Relaxed structures: Sc3TaPt12

One point defect at a time was put into Sc3TaPt12: Pt vacancy (site 1 of 5); O interstitial. The perfect cell has 32 atoms. Its lattice was held, and the atoms relaxed.

Sc3TaPt12 (P4/mmm), relaxed in r2SCAN:
{"group": "P4/mmm", "cell": {"a": 3.974, "c": 15.919}, "sites": [["Pt", "1c", 0.5, 0.5, 0], ["Pt", "1d", 0.5, 0.5, 0.5], ["Pt", "2h", 0.5, 0.5, 0.2521], ["Pt", "4i", 0, 0.5, 0.1253], ["Pt", "4i", 0, 0.5, 0.379], ["Sc", "1a", 0, 0, 0], ["Sc", "2g", 0, 0, 0.2466], ["Ta", "1b", 0, 0, 0.5]]}

Sc3TaPt12 (P4/mmm), relaxed in PBEsol:
{"group": "P4/mmm", "cell": {"a": 3.951, "c": 15.819}, "sites": [["Pt", "1c", 0.5, 0.5, 0], ["Pt", "1d", 0.5, 0.5, 0.5], ["Pt", "2h", 0.5, 0.5, 0.2518], ["Pt", "4i", 0, 0.5, 0.1252], ["Pt", "4i", 0, 0.5, 0.3785], ["Sc", "1a", 0, 0, 0], ["Sc", "2g", 0, 0, 0.2466], ["Ta", "1b", 0, 0, 0.5]]}

Sc3TaPt12 (P4/mmm), relaxed in r2SCAN+D3(BJ):
{"group": "P4/mmm", "cell": {"a": 3.955, "c": 15.832}, "sites": [["Pt", "1c", 0.5, 0.5, 0], ["Pt", "1d", 0.5, 0.5, 0.5], ["Pt", "2h", 0.5, 0.5, 0.2519], ["Pt", "4i", 0, 0.5, 0.1252], ["Pt", "4i", 0, 0.5, 0.3787], ["Sc", "1a", 0, 0, 0], ["Sc", "2g", 0, 0, 0.2466], ["Ta", "1b", 0, 0, 0.5]]}

A neutral Pt vacancy (site 1 of 5) in Sc3TaPt12 (P4/mmm), 32-atom cell, relaxed in r2SCAN:
{"group": "I4/mmm", "cell": {"a": 5.62, "c": 31.837}, "sites": [["Pt", "2b", 0, 0, 0.5], ["Pt", "4e", 0, 0, 0.1252], ["Pt", "4e", 0, 0, 0.2499], ["Pt", "4e", 0, 0, 0.3736], ["Pt", "16m", 0.248, 0.248, 0.062], ["Pt", "16m", 0.2499, 0.2499, 0.1895], ["Sc", "4c", 0, 0.5, 0], ["Sc", "8g", 0, 0.5, 0.1229], ["Ta", "4d", 0, 0.5, 0.25]]}

A neutral Pt vacancy (site 1 of 5) in Sc3TaPt12 (P4/mmm), 32-atom cell, relaxed in PBEsol:
{"group": "I4/mmm", "cell": {"a": 5.587, "c": 31.637}, "sites": [["Pt", "2b", 0, 0, 0.5], ["Pt", "4e", 0, 0, 0.1251], ["Pt", "4e", 0, 0, 0.2499], ["Pt", "4e", 0, 0, 0.3738], ["Pt", "16m", 0.2481, 0.2481, 0.062], ["Pt", "16m", 0.2499, 0.2499, 0.1892], ["Sc", "4c", 0, 0.5, 0], ["Sc", "8g", 0, 0.5, 0.1228], ["Ta", "4d", 0, 0.5, 0.25]]}

A neutral Pt vacancy (site 1 of 5) in Sc3TaPt12 (P4/mmm), 32-atom cell, relaxed in r2SCAN+D3(BJ):
{"group": "I4/mmm", "cell": {"a": 5.593, "c": 31.664}, "sites": [["Pt", "2b", 0, 0, 0.5], ["Pt", "4e", 0, 0, 0.1251], ["Pt", "4e", 0, 0, 0.2499], ["Pt", "4e", 0, 0, 0.3738], ["Pt", "16m", 0.2477, 0.2477, 0.0619], ["Pt", "16m", 0.2499, 0.2499, 0.1892], ["Sc", "4c", 0, 0.5, 0], ["Sc", "8g", 0, 0.5, 0.1228], ["Ta", "4d", 0, 0.5, 0.25]]}

A neutral O interstitial in Sc3TaPt12 (P4/mmm), 32-atom cell, relaxed in r2SCAN:
33
Lattice="-3.9739 3.9739 0 -3.9739 -3.9739 0 3.9739 0 15.9186" pbc="T T T"
Pt -2.047 0 1.771
Pt -4.034 -1.987 1.926
Pt -6.021 0 1.909
Pt -4.034 1.987 1.926
Pt -2.047 -2.173 3.939
Sc -4.052 0 3.892
Sc -0.042 0 3.892
Pt -2.047 2.173 3.939
O -2.047 0 4.21
Pt -4.034 -1.987 6.066
Pt -6.021 0 6.063
Pt -4.034 1.987 6.066
Pt -2.047 0 6.308
Pt -2.047 -2.043 8.035
Ta -4.074 0 8.012
Ta -0.02 0 8.012
Pt -2.047 2.043 8.035
Pt -0.06 -1.987 9.926
Pt -2.047 0 9.91
Pt -0.06 1.987 9.926
Pt 1.927 0 9.968
Pt -2.047 -1.983 11.912
Pt -2.047 1.983 11.912
Sc -4.028 0 11.984
Sc -0.066 0 11.984
Pt -0.06 -1.987 13.883
Pt -2.047 0 13.889
Pt 1.927 0 13.894
Pt -0.06 1.987 13.883
Pt 1.927 -2.014 15.847
Sc -0.064 0 15.849
Sc 3.917 0 15.849
Pt 1.927 2.014 15.847

A neutral O interstitial in Sc3TaPt12 (P4/mmm), 32-atom cell, relaxed in PBEsol:
33
Lattice="-3.9509 3.9509 0 -3.9509 -3.9509 0 3.9509 0 15.8185" pbc="T T T"
Pt -2.035 0 1.771
Pt -4.011 -1.975 1.913
Pt -5.986 0 1.898
Pt -4.011 1.975 1.913
Pt -2.035 -2.155 3.916
Sc -4.033 0 3.87
Sc -0.038 0 3.87
Pt -2.035 2.155 3.916
O -2.035 0 4.16
Pt -4.011 -1.975 6.017
Pt -5.986 0 6.02
Pt -4.011 1.975 6.017
Pt -2.035 0 6.243
Pt -2.035 -2.02 7.983
Ta -4.046 0 7.959
Ta -0.024 0 7.959
Pt -2.035 2.02 7.983
Pt -0.06 -1.975 9.871
Pt -2.035 0 9.859
Pt 1.916 0 9.906
Pt -0.06 1.975 9.871
Pt -2.035 -1.973 11.843
Pt -2.035 1.973 11.843
Sc -4.006 0 11.91
Sc -0.065 0 11.91
Pt -0.06 -1.975 13.8
Pt -2.035 0 13.805
Pt 1.916 0 13.808
Pt -0.06 1.975 13.8
Pt 1.916 -1.998 15.75
Pt 1.916 1.998 15.75
Sc -0.064 0 15.752
Sc 3.895 0 15.752

A neutral O interstitial in Sc3TaPt12 (P4/mmm), 32-atom cell, relaxed in r2SCAN+D3(BJ):
33
Lattice="-3.9551 3.9551 0 -3.9551 -3.9551 0 3.9551 0 15.8322" pbc="T T T"
Pt -2.037 0 1.766
Pt -4.015 -1.978 1.918
Pt -5.993 0 1.898
Pt -4.015 1.978 1.918
Pt -2.037 -2.161 3.922
Sc -4.039 0 3.874
Sc -0.036 0 3.874
Pt -2.037 2.161 3.922
O -2.037 0 4.165
Pt -4.015 -1.978 6.023
Pt -5.993 0 6.028
Pt -4.015 1.978 6.023
Pt -2.037 0 6.26
Pt -2.037 -2.029 7.989
Ta -4.051 0 7.968
Ta -0.024 0 7.968
Pt -2.037 2.029 7.989
Pt -0.06 -1.978 9.877
Pt -2.037 0 9.862
Pt 1.918 0 9.917
Pt -0.06 1.978 9.877
Pt -2.037 -1.974 11.85
Sc -4.01 0 11.919
Sc -0.065 0 11.919
Pt -2.037 1.974 11.85
Pt -0.06 -1.978 13.81
Pt -2.037 0 13.816
Pt 1.918 0 13.82
Pt -0.06 1.978 13.81
Pt 1.918 -2.003 15.762
Sc -0.064 0 15.765
Sc 3.899 0 15.765
Pt 1.918 2.003 15.762
